Relaxed surfaces of Sc3Zn (Pm-3m)

Miller indices refer to the conventional cell with roughly a = 4.4 Å. A slab's termination, or an adsorbate's site, needn't be the most stable one. Unless it was free, the lattice is the bulk crystal's, which may come from another functional.

A (221) slab (21 Sc and 7 Zn atoms, net moment 9.9 μB), relaxed in r2SCAN with the first 10 atoms held:
28
Lattice="6.2132 0 0 3.1066 9.3198 0 0 0 25.1512" pbc="T T F"
Zn 3.107 7.249 11.111
Sc 6.213 7.249 11.111
Sc 1.553 4.66 11.843
Sc 4.66 4.66 11.843
Sc 3.107 2.071 12.576
Zn 6.213 2.071 12.576
Sc 4.66 8.802 13.308
Sc 7.766 8.802 13.308
Sc 3.107 6.213 14.04
Zn 6.213 6.213 14.04
Sc 3.106 1.501 7.903
Sc 3.106 8.574 8.168
Zn 6.213 8.161 8.502
Sc 4.622 5.754 8.925
Sc 7.806 5.754 8.925
Sc 6.213 2.954 9.354
Zn 3.107 3.286 9.878
Sc 1.52 0.529 10.411
Sc 4.693 0.53 10.411
Sc 1.52 3.613 14.74
Sc 4.693 3.613 14.74
Zn 3.107 0.856 15.273
Sc 6.213 1.188 15.798
Sc 4.699 7.708 16.226
Sc 7.728 7.708 16.226
Zn 3.106 5.301 16.65
Sc 6.213 4.888 16.983
Sc 3.106 2.642 17.248

A (100) slab (9 Sc and 3 Zn atoms, net moment 4.1 μB), relaxed in r2SCAN with the first 4 atoms held:
12
Lattice="4.3934 0 0 0 4.3934 0 0 0 25.8835" pbc="T T F"
Zn 0 0 11.843
Sc 2.197 2.197 11.843
Sc 2.197 0 14.04
Sc 0 2.197 14.04
Sc 2.197 2.197 7.369
Zn 0 0 7.807
Sc 2.197 0 9.615
Sc 0 2.197 9.615
Zn 0 0 16.263
Sc 2.197 2.197 16.269
Sc 2.197 0 18.353
Sc 0 2.197 18.353

A (311) slab (24 Sc and 8 Zn atoms, net moment 9.5 μB), relaxed in r2SCAN with the first 16 atoms held:
32
Lattice="6.2132 0 0 3.1066 10.3034 0 0 0 24.1726" pbc="T T F"
Sc 3.107 1.873 10.099
Zn 6.213 1.873 10.099
Sc 4.66 7.025 10.099
Sc 7.766 7.025 10.099
Sc 1.553 4.215 11.424
Sc 4.66 4.215 11.424
Sc 3.107 9.367 11.424
Zn 6.213 9.367 11.424
Sc 1.553 1.405 12.749
Sc 4.66 1.405 12.749
Zn 3.107 6.557 12.749
Sc 6.213 6.557 12.749
Sc 3.107 3.747 14.073
Zn 6.213 3.747 14.073
Sc 4.66 8.898 14.073
Sc 7.766 8.898 14.073
Sc 3.107 6.94 7.449
Sc 1.536 2.528 7.668
Sc 4.677 2.528 7.668
Zn 6.213 7.607 7.814
Sc 6.213 4.899 8.549
Sc 4.648 9.824 8.723
Sc 7.778 9.824 8.723
Zn 3.107 4.613 8.936
Zn 3.107 1.007 15.237
Sc 4.672 6.099 15.45
Sc 7.755 6.099 15.45
Sc 6.213 0.721 15.623
Zn 3.107 8.316 16.358
Sc 1.536 3.092 16.505
Sc 4.677 3.092 16.505
Sc 6.213 8.983 16.723

A (221) slab (21 Sc and 7 Zn atoms, net moment 8.9 μB), relaxed in r2SCAN with the first 12 atoms held:
28
Lattice="6.2132 0 0 3.1066 9.3198 0 0 0 24.419" pbc="T T F"
Sc 1.553 0.518 10.379
Sc 4.66 0.518 10.379
Zn 3.107 7.249 11.111
Sc 6.213 7.249 11.111
Sc 1.553 4.66 11.843
Sc 4.66 4.66 11.843
Sc 3.107 2.071 12.576
Zn 6.213 2.071 12.576
Sc 4.66 8.802 13.308
Sc 7.766 8.802 13.308
Sc 3.107 6.213 14.04
Zn 6.213 6.213 14.04
Sc 1.608 1.898 7.624
Sc 4.605 1.898 7.624
Sc 3.107 8.353 8.209
Zn 6.213 8.417 8.434
Sc 4.627 5.566 8.823
Sc 7.799 5.566 8.823
Zn 3.107 3.161 9.781
Sc 6.213 3.064 9.907
Sc 1.544 3.579 14.753
Sc 4.669 3.579 14.753
Zn 3.107 0.913 15.297
Sc 6.213 1.104 15.674
Sc 4.697 7.704 16.218
Sc 7.729 7.704 16.218
Zn 3.107 5.287 16.609
Sc 6.213 5.04 16.92

A (211) slab (18 Sc and 6 Zn atoms, net moment 6.2 μB), relaxed in r2SCAN with the first 8 atoms held:
24
Lattice="6.2132 0 0 0 7.6096 0 0 0 24.7648" pbc="T T F"
Sc 1.553 2.537 11.037
Sc 4.66 2.537 11.037
Zn 0 5.073 11.934
Sc 3.107 5.073 11.934
Sc 1.553 0 12.831
Sc 4.66 0 12.831
Sc 0 2.537 13.728
Zn 3.107 2.537 13.728
Sc 1.606 0.203 7.702
Sc 4.607 0.203 7.702
Sc 3.107 2.73 8.158
Zn 0 2.491 8.581
Sc 1.54 5.118 9.268
Sc 4.673 5.118 9.268
Zn 3.107 0.01 10.208
Sc 0 7.548 10.2
Sc 1.523 5.043 14.581
Sc 4.69 5.043 14.581
Zn 0 0.084 15.371
Sc 3.107 7.48 15.702
Sc 1.544 2.508 16.395
Sc 4.669 2.508 16.395
Zn 3.107 4.855 16.873
Sc 0 5.465 17.182

A (211) slab (36 Sc and 12 Zn atoms, net moment 15.9 μB), relaxed in r2SCAN with the first 20 atoms held:
48
Lattice="6.2132 0 0 0 15.2191 0 0 0 25.6615" pbc="T T F"
Sc 1.553 2.537 11.037
Sc 4.66 2.537 11.037
Sc 1.553 10.146 11.037
Sc 4.66 10.146 11.037
Zn 0 5.073 11.934
Sc 3.107 5.073 11.934
Zn 0 12.683 11.934
Sc 3.107 12.683 11.934
Sc 1.553 0 12.831
Sc 4.66 0 12.831
Sc 1.553 7.61 12.831
Sc 4.66 7.61 12.831
Sc 0 2.537 13.728
Zn 3.107 2.537 13.728
Sc 0 10.146 13.728
Zn 3.107 10.146 13.728
Sc 1.553 5.073 14.624
Sc 4.66 5.073 14.624
Sc 1.553 12.683 14.624
Sc 4.66 12.683 14.624
Sc 1.59 0.375 7.857
Sc 4.623 0.375 7.857
Sc 3.107 2.891 8.123
Sc 3.107 9.602 8.436
Zn 0 2.661 8.581
Zn 0 10.271 8.683
Sc 1.586 12.617 9.106
Sc 4.627 12.617 9.106
Sc 1.525 5.198 9.352
Sc 4.688 5.198 9.352
Sc 0 7.756 9.944
Zn 3.107 15.176 10.243
Zn 3.107 7.546 10.326
Sc 0 15.002 10.295
Zn 0 0.063 15.335
Zn 0 7.652 15.419
Sc 3.107 7.827 15.366
Sc 3.107 15.072 15.718
Sc 1.582 2.411 16.31
Sc 4.631 2.411 16.31
Sc 1.52 10.212 16.556
Sc 4.693 10.212 16.556
Zn 3.107 12.557 16.978
Zn 3.107 4.949 17.081
Sc 0 13.226 17.226
Sc 0 4.719 17.539
Sc 1.517 7.234 17.804
Sc 4.697 7.234 17.804
